Relaxed structures from a DFT study of S at the coincidence interface of Rh(111) with N-terminated wurtzite AlN(000-1)

They can include metastable forms and reference structures, such as a clean host or a free molecule. Learned potentials proposed many of the starting structures, and made any amorphous part.

A periodic cell (Al36N36Rh84S), relaxed in r2SCAN with the first 30 atoms held:
157
Lattice="8.0621 4.6547 0 -8.0621 4.6547 0 0 0 25.6194" pbc="T T T"
N -0.891 1.541 21.264
N -3.59 3.099 21.264
N 1.785 3.099 21.264
N -6.266 4.657 21.264
N -0.891 4.657 21.264
N 4.484 4.657 21.264
N -3.579 6.196 21.264
N 1.796 6.196 21.264
N -0.902 7.754 21.264
Al -2.676 1.566 21.894
Al 2.699 1.566 21.894
Al -0.02 3.099 21.894
Al 5.354 3.098 21.894
Al -2.676 4.632 21.894
Al 2.699 4.632 21.894
Al 0.011 6.221 21.894
Al 2.667 7.753 21.894
Al 0.012 9.287 21.894
Rh -1.791 3.099 24.238
Rh 3.584 3.099 24.238
Rh 0.897 7.754 24.238
Rh -0.451 0.773 24.287
Rh -4.474 3.101 24.287
Rh 0.9 3.101 24.287
Rh -5.821 5.422 24.287
Rh -3.138 5.429 24.287
Rh -0.447 5.422 24.287
Rh 2.237 5.428 24.287
Rh 4.928 5.422 24.287
Rh -1.787 7.756 24.287
Rh -3.123 2.306 0.828
Rh -0.442 2.34 0.828
Rh 2.253 2.307 0.827
Rh -7.188 4.647 0.828
Rh -4.48 4.649 0.842
Rh -1.813 4.645 0.828
Rh 0.895 4.649 0.842
Rh 3.562 4.648 0.828
Rh 6.27 4.649 0.84
Rh -3.128 6.997 0.828
Rh -0.437 6.961 0.828
Rh 2.245 6.997 0.828
Rh -1.786 1.547 3.006
Rh 0.897 1.547 2.995
Rh -5.829 3.882 3.003
Rh -3.139 3.865 3.003
Rh -0.452 3.879 3.002
Rh 2.237 3.869 3.003
Rh 4.922 3.88 3.007
Rh -4.471 6.202 3.003
Rh -1.794 6.199 2.996
Rh 0.9 6.202 3.003
Rh 3.58 6.203 2.996
Rh -0.451 8.522 3.006
Rh -0.442 0.772 5.181
Rh -4.486 3.101 5.192
Rh -1.795 3.101 5.186
Rh 0.898 3.099 5.186
Rh 3.579 3.095 5.186
Rh -5.821 5.427 5.192
Rh -3.138 5.42 5.192
Rh -0.451 5.419 5.185
Rh 2.233 5.428 5.185
Rh 4.919 5.431 5.182
Rh -1.796 7.745 5.182
Rh 0.897 7.752 5.186
Rh -0.421 2.321 7.344
Rh 6.268 4.65 7.336
Rh 3.567 4.675 7.343
Rh -0.466 6.952 7.344
Rh -3.164 2.329 7.36
Rh 2.245 2.334 7.374
Rh -1.788 4.636 7.374
Rh 0.894 4.649 7.384
Rh -7.151 4.669 7.361
Rh -4.482 4.65 7.399
Rh -3.129 6.951 7.359
Rh 2.223 6.979 7.373
Rh -1.778 1.689 9.457
Rh 4.793 3.819 9.455
Rh -0.338 8.44 9.458
Rh 0.911 1.551 9.613
Rh -5.813 3.906 9.59
Rh -3.173 3.869 9.588
Rh -0.44 3.919 9.573
Rh 2.193 3.859 9.573
Rh -4.46 6.175 9.59
Rh -1.799 6.18 9.612
Rh 0.927 6.168 9.572
Rh 3.564 6.215 9.613
S 6.267 4.651 10.812
Rh -1.761 3.131 11.681
Rh 3.539 3.112 11.681
Rh 0.903 7.704 11.682
Rh -4.63 3.14 11.838
Rh 0.79 3.115 11.814
Rh -3.1 5.279 11.835
Rh 2.27 5.326 11.812
Rh -5.718 5.535 11.838
Rh -0.383 5.502 11.813
Rh -0.201 0.716 12.043
Rh 4.845 5.669 12.041
Rh -1.959 7.564 12.041
N -5.349 3.1 13.87
N 0.011 3.099 13.857
N -2.702 4.67 13.868
N 2.68 4.657 13.855
N -5.387 6.177 13.87
N -0.004 6.19 13.856
N -0.004 0.026 13.998
N 5.348 6.182 13.997
N -2.658 7.739 13.996
Al -3.582 3.114 14.432
Al 1.792 3.094 14.393
Al -6.257 4.64 14.433
Al -0.9 4.651 14.393
Al -3.598 6.194 14.431
Al 1.795 6.203 14.393
Al -0.908 1.574 14.468
Al 4.461 4.625 14.467
Al -0.867 7.748 14.468
N -3.58 3.107 16.332
N 1.796 3.097 16.305
N -6.265 4.643 16.332
N -0.899 4.647 16.304
N -3.592 6.199 16.331
N 1.791 6.205 16.304
N -0.901 1.563 16.355
N 4.467 4.637 16.355
N -0.879 7.748 16.355
Al 0.005 3.108 16.901
Al 2.677 4.649 16.901
Al -8.056 4.657 16.904
Al -2.686 4.652 16.902
Al -5.378 6.201 16.902
Al 0.006 6.192 16.901
Al 5.366 6.202 16.904
Al -2.684 7.744 16.904
Al 2.689 7.75 16.902
N 0.002 3.103 18.793
N -2.684 4.65 18.795
N 2.683 4.649 18.793
N -5.376 6.204 18.795
N 0.004 6.198 18.793
N 5.373 6.203 18.797
N -2.686 7.75 18.797
N 2.686 7.75 18.795
N 0.003 9.306 18.797
Al -0.895 1.547 19.367
Al -3.585 3.099 19.37
Al 1.789 3.099 19.373
Al -6.269 4.652 19.37
Al -0.893 4.653 19.373
Al 4.479 4.65 19.367
Al -3.582 6.199 19.37
Al 1.793 6.199 19.373
Al -0.895 7.753 19.367

A slab (Al36N36Rh84S, net moment 1.3 μB), relaxed in r2SCAN with the first 30 atoms held:
157
Lattice="8.0621 4.6547 0 -8.0621 4.6547 0 0 0 36.51" pbc="T T F"
N -0.891 1.541 13.892
N -3.589 3.099 13.892
N 1.785 3.099 13.892
N -6.266 4.657 13.892
N -0.891 4.657 13.892
N 4.484 4.657 13.892
N -3.578 6.196 13.892
N 1.796 6.196 13.892
N -0.902 7.754 13.892
Al -2.676 1.566 14.522
Al 2.699 1.566 14.522
Al -0.02 3.099 14.522
Al 5.354 3.098 14.522
Al -2.675 4.632 14.522
Al 2.699 4.632 14.522
Al 0.012 6.221 14.522
Al 2.667 7.753 14.522
Al 0.012 9.287 14.522
Rh -0.451 0.773 16.915
Rh -4.474 3.101 16.915
Rh -1.79 3.099 16.866
Rh 0.9 3.101 16.915
Rh 3.584 3.099 16.866
Rh -5.821 5.422 16.915
Rh -3.138 5.429 16.915
Rh -0.447 5.422 16.915
Rh 2.237 5.428 16.915
Rh 4.928 5.422 16.915
Rh -1.787 7.756 16.915
Rh 0.897 7.754 16.866
S 3.586 3.1 5.547
N 2.842 1.809 6.389
N 5.081 3.101 6.392
N 2.842 4.394 6.39
N -0.01 0.015 6.502
N -5.35 3.099 6.497
N -0.009 6.184 6.505
N 0.002 3.1 6.639
N -2.682 1.552 6.66
N -2.683 4.65 6.65
Al -6.297 4.6 6.848
Al 1.767 6.252 6.849
Al -0.839 7.755 6.85
Al -0.88 1.546 6.969
Al -3.593 3.105 6.972
Al -0.886 4.653 6.967
Al 1.686 3.101 7.184
Al 4.533 4.739 7.192
Al -3.527 6.113 7.188
N -6.243 4.696 8.836
N 1.819 6.157 8.836
N -0.947 7.754 8.836
N -0.898 1.55 8.961
N -3.577 3.098 8.96
N 1.802 3.099 9.024
N -0.897 4.649 8.961
N 4.477 4.645 9.028
N -3.586 6.209 9.026
Al 0.003 6.206 9.398
Al 2.684 7.754 9.397
Al 0.003 9.301 9.397
Al -2.673 1.57 9.513
Al -0.024 3.1 9.504
Al -2.673 4.629 9.508
Al 2.68 4.664 9.554
Al -5.381 6.19 9.553
Al -2.671 7.753 9.555
N -2.684 1.551 11.428
N -0.003 3.099 11.425
N -2.684 4.647 11.427
N 2.685 4.657 11.442
N -5.377 6.196 11.441
N 0.008 6.214 11.363
N -2.679 7.754 11.442
N 2.675 7.754 11.363
N 0.008 9.294 11.363
Al -0.887 1.536 11.961
Al -3.596 3.1 11.962
Al 1.782 3.099 11.985
Al -6.276 4.639 11.967
Al -0.888 4.662 11.96
Al 4.485 4.66 11.986
Al -3.577 6.193 11.985
Al 1.786 6.215 11.968
Al -0.88 7.754 11.968
Rh -3.124 2.305 19.093
Rh -0.442 2.341 19.093
Rh 2.25 2.305 19.093
Rh -7.188 4.647 19.093
Rh -4.48 4.649 19.105
Rh -1.813 4.647 19.093
Rh 0.894 4.649 19.105
Rh 3.562 4.646 19.093
Rh 6.269 4.649 19.105
Rh -3.129 6.995 19.093
Rh -0.437 6.96 19.092
Rh 2.245 6.995 19.092
Rh -1.786 1.546 21.281
Rh 0.893 1.546 21.276
Rh -5.83 3.879 21.281
Rh -3.141 3.865 21.281
Rh -0.455 3.879 21.281
Rh 2.234 3.865 21.281
Rh 4.92 3.879 21.281
Rh -4.474 6.2 21.281
Rh -1.795 6.2 21.276
Rh 0.901 6.2 21.28
Rh 3.58 6.2 21.276
Rh -0.454 8.52 21.28
Rh -0.451 0.77 23.478
Rh -4.482 3.096 23.478
Rh -1.795 3.096 23.478
Rh 0.893 3.096 23.478
Rh 3.58 3.096 23.478
Rh -5.827 5.424 23.477
Rh -3.138 5.425 23.478
Rh -0.452 5.424 23.477
Rh 2.236 5.425 23.477
Rh 4.922 5.424 23.477
Rh -1.794 7.751 23.478
Rh 0.893 7.751 23.478
Rh -3.139 2.321 25.683
Rh -0.451 2.32 25.682
Rh 2.236 2.321 25.683
Rh -7.169 4.648 25.683
Rh -4.482 4.648 25.683
Rh -1.794 4.648 25.683
Rh 0.893 4.648 25.683
Rh 3.581 4.648 25.683
Rh 6.267 4.648 25.683
Rh -3.138 6.975 25.682
Rh -0.451 6.976 25.682
Rh 2.236 6.975 25.682
Rh -1.795 1.545 27.862
Rh 0.892 1.545 27.862
Rh -5.826 3.872 27.862
Rh -3.138 3.873 27.862
Rh -0.451 3.872 27.862
Rh 2.236 3.873 27.862
Rh 4.924 3.872 27.862
Rh -4.483 6.2 27.862
Rh -1.795 6.199 27.862
Rh 0.892 6.2 27.862
Rh 3.58 6.2 27.862
Rh -0.451 8.527 27.862
Rh -0.454 0.767 30.015
Rh -4.485 3.095 30.015
Rh -1.798 3.095 30.015
Rh 0.89 3.095 30.015
Rh 3.577 3.095 30.015
Rh -5.829 5.422 30.015
Rh -3.141 5.422 30.015
Rh -0.454 5.422 30.015
Rh 2.234 5.422 30.015
Rh 4.921 5.422 30.015
Rh -1.798 7.75 30.015
Rh 0.89 7.75 30.015

A slab (Al36N36Rh84S, net moment 6 μB), relaxed in r2SCAN with the first 30 atoms held:
157
Lattice="8.0621 4.6547 0 -8.0621 4.6547 0 0 0 36.51" pbc="T T F"
N -0.891 1.541 13.892
N -3.589 3.099 13.892
N 1.785 3.099 13.892
N -6.266 4.657 13.892
N -0.891 4.657 13.892
N 4.484 4.657 13.892
N -3.578 6.196 13.892
N 1.796 6.196 13.892
N -0.902 7.754 13.892
Al -2.676 1.566 14.522
Al 2.699 1.566 14.522
Al -0.02 3.099 14.522
Al 5.354 3.098 14.522
Al -2.675 4.632 14.522
Al 2.699 4.632 14.522
Al 0.012 6.221 14.522
Al 2.667 7.753 14.522
Al 0.012 9.287 14.522
Rh -0.451 0.773 16.915
Rh -4.474 3.101 16.915
Rh -1.79 3.099 16.866
Rh 0.9 3.101 16.915
Rh 3.584 3.099 16.866
Rh -5.821 5.422 16.915
Rh -3.138 5.429 16.915
Rh -0.447 5.422 16.915
Rh 2.237 5.428 16.915
Rh 4.928 5.422 16.915
Rh -1.787 7.756 16.915
Rh 0.897 7.754 16.866
N 0.001 3.099 6.497
N -2.686 7.754 6.497
N 2.688 7.754 6.498
N -2.686 4.651 6.666
N 2.688 4.651 6.666
N -5.374 6.202 6.666
N 0.001 6.202 6.666
N 5.376 6.202 6.666
N 0.001 9.305 6.666
Al -0.857 1.613 6.997
Al -3.657 3.099 6.997
Al 1.717 3.099 6.997
Al -6.232 4.585 6.997
Al -0.857 4.586 6.997
Al 4.518 4.585 6.997
Al -3.544 6.267 6.997
Al 1.83 6.267 6.997
Al -0.97 7.754 6.997
N -0.9 1.537 8.942
N -3.571 3.099 8.942
N 1.804 3.099 8.942
N -6.275 4.661 8.942
N -0.9 4.661 8.941
N 4.474 4.661 8.942
N -3.588 6.192 8.942
N 1.787 6.192 8.942
N -0.883 7.754 8.942
Al 0.001 3.099 9.47
Al -2.686 4.65 9.5
Al 2.689 4.65 9.5
Al -5.373 6.203 9.5
Al 0.001 6.203 9.5
Al 5.376 6.203 9.5
Al -2.687 7.754 9.47
Al 2.688 7.754 9.47
Al 0.001 9.305 9.5
N 0 3.099 11.398
N -2.685 4.649 11.414
N 2.689 4.649 11.415
N -5.373 6.203 11.414
N 0.002 6.204 11.414
N 5.377 6.204 11.414
N -2.688 7.754 11.398
N 2.687 7.754 11.399
N 0.002 9.304 11.414
Al -0.893 1.547 11.974
Al -3.586 3.099 11.974
Al 1.788 3.099 11.974
Al -6.267 4.651 11.974
Al -0.893 4.651 11.974
Al 4.482 4.651 11.974
Al -3.58 6.201 11.974
Al 1.795 6.202 11.974
Al -0.899 7.754 11.974
Rh -3.125 2.306 19.093
Rh -0.442 2.34 19.093
Rh 2.251 2.305 19.092
Rh -7.188 4.647 19.093
Rh -4.481 4.65 19.104
Rh -1.814 4.647 19.093
Rh 0.894 4.648 19.106
Rh 3.561 4.645 19.093
Rh 6.268 4.648 19.106
Rh -3.131 6.995 19.092
Rh -0.438 6.96 19.093
Rh 2.245 6.996 19.093
Rh -1.786 1.545 21.28
Rh 0.892 1.545 21.277
Rh -5.83 3.879 21.282
Rh -3.139 3.864 21.282
Rh -0.454 3.879 21.281
Rh 2.234 3.867 21.282
Rh 4.92 3.88 21.282
Rh -4.474 6.2 21.28
Rh -1.794 6.199 21.277
Rh 0.901 6.2 21.28
Rh 3.58 6.201 21.276
Rh -0.454 8.52 21.28
Rh -0.451 0.769 23.479
Rh -4.482 3.099 23.476
Rh -1.794 3.097 23.48
Rh 0.896 3.094 23.476
Rh 3.58 3.094 23.479
Rh -5.826 5.424 23.478
Rh -3.14 5.425 23.478
Rh -0.453 5.423 23.479
Rh 2.237 5.424 23.479
Rh 4.921 5.424 23.479
Rh -1.798 7.749 23.476
Rh 0.892 7.752 23.479
Rh -3.138 2.314 25.675
Rh -0.457 2.323 25.675
Rh 2.231 2.324 25.684
Rh -7.168 4.649 25.689
Rh -4.482 4.642 25.684
Rh -1.797 4.649 25.689
Rh 3.58 4.646 25.689
Rh 0.887 4.652 25.675
Rh 6.273 4.651 25.675
Rh -3.134 6.978 25.684
Rh -0.446 6.978 25.675
Rh 2.236 6.968 25.675
Rh -4.484 6.199 27.841
Rh -1.796 1.544 27.861
Rh 0.901 1.547 27.867
Rh -5.819 3.877 27.868
Rh -3.145 3.879 27.866
Rh -0.451 3.872 27.856
Rh 2.238 3.863 27.866
Rh 4.921 3.862 27.868
Rh -1.804 6.202 27.868
Rh 0.891 6.199 27.861
Rh 3.58 6.199 27.856
Rh -0.45 8.527 27.855
Rh -0.462 0.771 30.015
Rh -4.486 3.06 30.004
Rh -1.799 3.085 30.013
Rh 0.859 3.112 30.005
Rh -0.447 5.426 30.015
Rh 2.225 5.425 30.013
Rh 4.928 5.426 30.015
Rh 0.889 7.74 30.015
Rh -1.769 7.766 30.005
Rh 3.576 3.152 30.096
Rh -5.877 5.394 30.094
Rh -3.092 5.392 30.097
S -4.486 6.197 31.657

A slab (Al36N36Rh83S, net moment 9.7 μB), relaxed in r2SCAN with the first 30 atoms held:
156
Lattice="8.0621 4.6547 0 -8.0621 4.6547 0 0 0 36.51" pbc="T T F"
N -0.891 1.541 13.892
N -3.589 3.099 13.892
N 1.785 3.099 13.892
N -6.266 4.657 13.892
N -0.891 4.657 13.892
N 4.484 4.657 13.892
N -3.578 6.196 13.892
N 1.796 6.196 13.892
N -0.902 7.754 13.892
Al -2.676 1.566 14.522
Al 2.699 1.566 14.522
Al -0.02 3.099 14.522
Al 5.354 3.098 14.522
Al -2.675 4.632 14.522
Al 2.699 4.632 14.522
Al 0.012 6.221 14.522
Al 2.667 7.753 14.522
Al 0.012 9.287 14.522
Rh -0.451 0.773 16.915
Rh -4.474 3.101 16.915
Rh -1.79 3.099 16.866
Rh 0.9 3.101 16.915
Rh 3.584 3.099 16.866
Rh -5.821 5.422 16.915
Rh -3.138 5.429 16.915
Rh -0.447 5.422 16.915
Rh 2.237 5.428 16.915
Rh 4.928 5.422 16.915
Rh -1.787 7.756 16.915
Rh 0.897 7.754 16.866
N 0.001 3.099 6.497
N -2.686 7.754 6.497
N 2.688 7.754 6.497
N -2.686 4.651 6.665
N 2.688 4.65 6.666
N -5.374 6.202 6.666
N 0.001 6.202 6.665
N 5.376 6.202 6.666
N 0.001 9.305 6.666
Al -0.857 1.612 6.997
Al -3.657 3.099 6.997
Al 1.717 3.099 6.997
Al -6.232 4.585 6.997
Al -0.857 4.586 6.997
Al 4.518 4.586 6.997
Al -3.544 6.267 6.997
Al 1.83 6.267 6.997
Al -0.97 7.754 6.997
N -0.9 1.537 8.942
N -3.571 3.099 8.941
N 1.804 3.099 8.942
N -6.275 4.661 8.942
N -0.9 4.661 8.942
N 4.474 4.661 8.941
N -3.588 6.192 8.942
N 1.787 6.192 8.941
N -0.884 7.754 8.941
Al 0.001 3.099 9.47
Al -2.686 4.65 9.5
Al 2.689 4.65 9.5
Al -5.373 6.203 9.5
Al 0.001 6.203 9.5
Al 5.376 6.203 9.5
Al -2.687 7.754 9.47
Al 2.688 7.754 9.47
Al 0.001 9.305 9.5
N 0 3.099 11.399
N -2.685 4.649 11.414
N 2.689 4.649 11.414
N -5.373 6.203 11.414
N 0.002 6.204 11.414
N 5.377 6.204 11.414
N -2.688 7.754 11.399
N 2.687 7.754 11.399
N 0.002 9.304 11.414
Al -0.892 1.547 11.974
Al -3.586 3.099 11.974
Al 1.788 3.099 11.974
Al -6.267 4.651 11.974
Al -0.892 4.651 11.974
Al 4.482 4.651 11.974
Al -3.58 6.202 11.974
Al 1.795 6.202 11.974
Al -0.899 7.754 11.974
Rh -3.125 2.304 19.095
Rh -0.441 2.34 19.093
Rh 2.251 2.306 19.092
Rh -7.187 4.647 19.093
Rh -4.48 4.649 19.105
Rh -1.813 4.646 19.093
Rh 0.895 4.648 19.105
Rh 3.562 4.645 19.091
Rh 6.269 4.648 19.105
Rh -3.129 6.994 19.094
Rh -0.436 6.96 19.093
Rh 2.246 6.994 19.094
Rh -1.786 1.546 21.281
Rh 0.892 1.546 21.278
Rh -5.83 3.88 21.282
Rh -3.141 3.864 21.279
Rh -0.454 3.878 21.28
Rh 2.233 3.866 21.284
Rh 4.918 3.879 21.28
Rh -4.474 6.201 21.28
Rh -1.79 6.198 21.278
Rh 0.902 6.201 21.28
Rh 3.58 6.202 21.278
Rh -0.454 8.522 21.279
Rh -0.457 0.768 23.485
Rh -4.484 3.101 23.485
Rh -1.796 3.096 23.478
Rh 0.892 3.096 23.482
Rh 3.579 3.096 23.482
Rh -5.829 5.429 23.477
Rh -3.138 5.425 23.473
Rh -0.453 5.424 23.476
Rh 2.236 5.423 23.479
Rh 4.917 5.422 23.474
Rh -1.796 7.749 23.472
Rh 0.891 7.751 23.476
Rh -3.132 2.316 25.682
Rh -0.445 2.324 25.686
Rh 2.239 2.322 25.693
Rh -7.162 4.647 25.682
Rh -4.48 4.64 25.663
Rh -1.79 4.643 25.68
Rh 0.897 4.645 25.687
Rh 3.58 4.645 25.686
Rh 6.274 4.65 25.668
Rh -3.135 6.972 25.677
Rh -0.449 6.975 25.677
Rh 2.235 6.969 25.683
Rh 4.94 3.86 27.844
Rh 3.586 6.204 27.849
Rh -0.451 8.536 27.849
Rh -1.799 1.538 27.862
Rh 0.895 1.54 27.869
Rh -5.819 3.869 27.853
Rh -3.139 3.866 27.855
Rh -0.445 3.871 27.866
Rh 2.279 3.852 27.925
Rh -4.467 6.181 27.855
Rh -1.795 6.196 27.859
Rh 0.884 6.206 27.854
Rh -0.494 0.796 30.019
Rh -4.5 3.122 30.012
Rh -1.819 3.091 30.019
Rh -5.831 5.409 30.003
Rh -3.124 5.393 29.995
Rh -0.47 5.439 30.015
Rh 4.888 5.38 30.025
Rh -1.756 7.741 29.996
Rh 0.859 7.811 30.018
Rh 0.853 3.081 30.057
S 3.22 3.547 30.098
Rh 2.17 5.56 30.065

A slab (Al36N36Rh84S, net moment 5.1 μB), relaxed in r2SCAN with the first 30 atoms held:
157
Lattice="8.0621 4.6547 0 -8.0621 4.6547 0 0 0 36.51" pbc="T T F"
N -0.891 1.541 13.892
N -3.589 3.099 13.892
N 1.785 3.099 13.892
N -6.266 4.657 13.892
N -0.891 4.657 13.892
N 4.484 4.657 13.892
N -3.578 6.196 13.892
N 1.796 6.196 13.892
N -0.902 7.754 13.892
Al -2.676 1.566 14.522
Al 2.699 1.566 14.522
Al -0.02 3.099 14.522
Al 5.354 3.098 14.522
Al -2.675 4.632 14.522
Al 2.699 4.632 14.522
Al 0.012 6.221 14.522
Al 2.667 7.753 14.522
Al 0.012 9.287 14.522
Rh -0.451 0.773 16.915
Rh -4.474 3.101 16.915
Rh -1.79 3.099 16.866
Rh 0.9 3.101 16.915
Rh 3.584 3.099 16.866
Rh -5.821 5.422 16.915
Rh -3.138 5.429 16.915
Rh -0.447 5.422 16.915
Rh 2.237 5.428 16.915
Rh 4.928 5.422 16.915
Rh -1.787 7.756 16.915
Rh 0.897 7.754 16.866
S 1.231 4.069 5.281
N 0.181 3.258 6.402
N 2.435 4.563 6.388
N -2.689 1.553 6.467
N 5.338 3.096 6.546
N 0.014 0.024 6.625
N -5.366 6.172 6.594
N -0.018 6.222 6.559
N 2.684 7.717 6.615
N -2.67 4.626 6.686
Al -0.937 1.598 6.876
Al 4.497 4.666 6.854
Al -0.948 7.743 6.949
Al -3.599 3.03 6.968
Al -6.204 4.637 7.005
Al -3.611 6.225 6.989
Al 1.723 6.253 7.042
Al -0.868 4.729 7.073
Al 1.882 2.935 7.255
N -0.859 1.587 8.843
N 4.422 4.655 8.847
N -3.577 3.111 8.935
N -0.899 7.778 8.919
N -6.278 4.637 8.964
N -0.887 4.638 8.964
N -3.566 6.186 8.959
N 1.791 6.181 8.957
N 1.798 3.089 9.067
Al 5.358 3.116 9.433
Al 5.377 6.195 9.396
Al -0.001 0.013 9.471
Al -0.008 3.098 9.55
Al -2.686 4.643 9.509
Al 2.693 4.664 9.545
Al -5.349 6.159 9.527
Al -0.006 6.223 9.488
Al 2.691 7.744 9.475
N -0.005 0.005 11.398
N -0.007 3.096 11.438
N 5.369 3.109 11.383
N -2.682 4.646 11.423
N 2.694 4.653 11.439
N -5.366 6.191 11.434
N -0.003 6.21 11.409
N 5.384 6.195 11.359
N 2.689 7.749 11.408
Al -0.904 1.541 11.979
Al -3.581 3.089 11.959
Al 1.795 3.092 11.978
Al -6.271 4.644 11.971
Al -0.895 4.659 11.983
Al 4.491 4.657 11.971
Al -3.572 6.204 11.97
Al 1.791 6.206 11.977
Al -0.906 7.763 11.961
Rh -3.124 2.305 19.093
Rh -0.442 2.341 19.093
Rh 2.25 2.305 19.093
Rh -7.188 4.647 19.093
Rh -4.48 4.649 19.105
Rh -1.813 4.647 19.093
Rh 0.894 4.649 19.105
Rh 3.561 4.646 19.093
Rh 6.269 4.649 19.105
Rh -3.129 6.995 19.093
Rh -0.437 6.96 19.093
Rh 2.245 6.995 19.093
Rh -1.786 1.546 21.281
Rh 0.893 1.546 21.276
Rh -5.83 3.879 21.281
Rh -3.141 3.865 21.281
Rh -0.455 3.879 21.281
Rh 2.234 3.865 21.281
Rh 4.92 3.879 21.281
Rh -4.474 6.2 21.281
Rh -1.795 6.2 21.276
Rh 0.901 6.2 21.28
Rh 3.58 6.2 21.276
Rh -0.454 8.52 21.281
Rh -0.451 0.77 23.478
Rh -4.482 3.096 23.478
Rh -1.795 3.096 23.478
Rh 0.893 3.096 23.478
Rh 3.58 3.096 23.478
Rh -5.827 5.424 23.477
Rh -3.138 5.425 23.478
Rh -0.452 5.424 23.477
Rh 2.236 5.425 23.477
Rh 4.922 5.424 23.477
Rh -1.794 7.751 23.478
Rh 0.893 7.751 23.478
Rh -3.139 2.321 25.682
Rh -0.451 2.32 25.682
Rh 2.236 2.321 25.682
Rh -7.169 4.648 25.683
Rh -4.482 4.648 25.683
Rh -1.794 4.648 25.683
Rh 0.893 4.648 25.683
Rh 3.581 4.648 25.683
Rh 6.267 4.648 25.683
Rh -3.138 6.975 25.682
Rh -0.451 6.976 25.682
Rh 2.236 6.975 25.682
Rh -1.795 1.545 27.862
Rh 0.893 1.545 27.862
Rh -5.826 3.872 27.862
Rh -3.138 3.873 27.862
Rh -0.451 3.872 27.862
Rh 2.236 3.873 27.862
Rh 4.924 3.872 27.862
Rh -4.483 6.2 27.862
Rh -1.795 6.2 27.862
Rh 0.892 6.2 27.862
Rh 3.58 6.2 27.862
Rh -0.451 8.527 27.862
Rh -0.454 0.768 30.015
Rh -4.485 3.095 30.015
Rh -1.798 3.095 30.015
Rh 0.89 3.095 30.015
Rh 3.577 3.095 30.015
Rh -5.829 5.422 30.015
Rh -3.141 5.422 30.015
Rh -0.454 5.423 30.015
Rh 2.234 5.422 30.015
Rh 4.921 5.423 30.015
Rh -1.798 7.75 30.015
Rh 0.89 7.75 30.015
